Relaxed surfaces of GeSb2Te (R3m)

Miller indices refer to the conventional cell with roughly a = 4.2 Å, c = 22.6 Å. A slab's termination, or an adsorbate's site, needn't be the most stable one. Unless it was free, the lattice is the bulk crystal's, which may come from another functional.

A (0001) slab (2 Ge, 4 Sb and 2 Te atoms), relaxed in r2SCAN+rVV10 with the first 4 atoms held:
8
Lattice="4.1889 0 0 -2.0944 3.6277 0 0 0 27.1344" pbc="T T F"
Sb 2.094 1.209 10.584
Sb 0 0 12.157
Te 0 2.418 14.977
Ge 2.094 1.209 16.37
Te 0 0 7.124
Ge 0 2.418 8.506
Sb 0 0 18.439
Sb 0 2.418 20.011

A (1 0 -1 10) slab (7 Ge, 14 Sb and 7 Te atoms), relaxed in r2SCAN+rVV10 with the first 12 atoms held:
28
Lattice="4.1889 0 0 0 14.4099 0 0 0 28.3553" pbc="T T F"
Te 0 3.528 11.35
Sb 2.094 10.475 11.749
Ge 0 8.345 12.812
Sb 2.094 0.98 13.059
Te 2.094 6.573 13.323
Sb 0 13.519 13.722
Ge 2.094 11.389 14.785
Sb 0 4.024 15.032
Te 0 9.617 15.296
Sb 2.094 2.154 15.695
Ge 0 0.023 16.758
Sb 2.094 7.068 17.005
Sb 0 6.207 7.304
Sb 2.094 4.346 7.833
Ge 0 2.031 9.066
Sb 2.094 9.303 9.126
Te 2.094 0.367 9.638
Sb 0 7.502 9.928
Ge 2.094 5.145 10.531
Sb 0 12.351 11.083
Te 2.094 12.702 17.248
Sb 0 5.226 17.702
Sb 0 10.207 18.482
Ge 2.094 2.88 18.648
Te 0 1.184 19.275
Sb 2.094 8.543 19.445
Ge 0 5.895 20.414
Te 2.094 4.267 21.097

A (10-17) slab (6 Ge, 12 Sb and 6 Te atoms), relaxed in r2SCAN+rVV10 with the first 8 atoms held:
24
Lattice="4.1889 0 0 -2.0944 11.5357 0 0 0 27.8199" pbc="T T F"
Sb 2.094 1.604 12.069
Sb 2.094 11.184 12.402
Ge 0 8.903 13.086
Te 2.094 7.069 13.286
Sb 0 4.266 14.534
Sb 2.094 2.31 14.867
Ge 0 0.029 15.55
Te 0 9.731 15.751
Sb -0.002 7.578 7.348
Sb 2.092 5.653 7.596
Ge -0.001 3.27 8.509
Te 2.093 1.522 8.714
Sb 2.094 10.364 9.64
Sb -0.001 8.454 10.142
Ge 2.095 6.046 10.391
Te 0 4.322 11.047
Sb 2.095 7.021 16.742
Sb 0 5.126 17.309
Ge 2.095 2.764 17.827
Te 0.001 1.015 18.198
Sb 0 9.852 18.898
Sb 2.094 8.029 19.458
Ge 0 5.418 20.098
Te 2.095 3.697 20.502
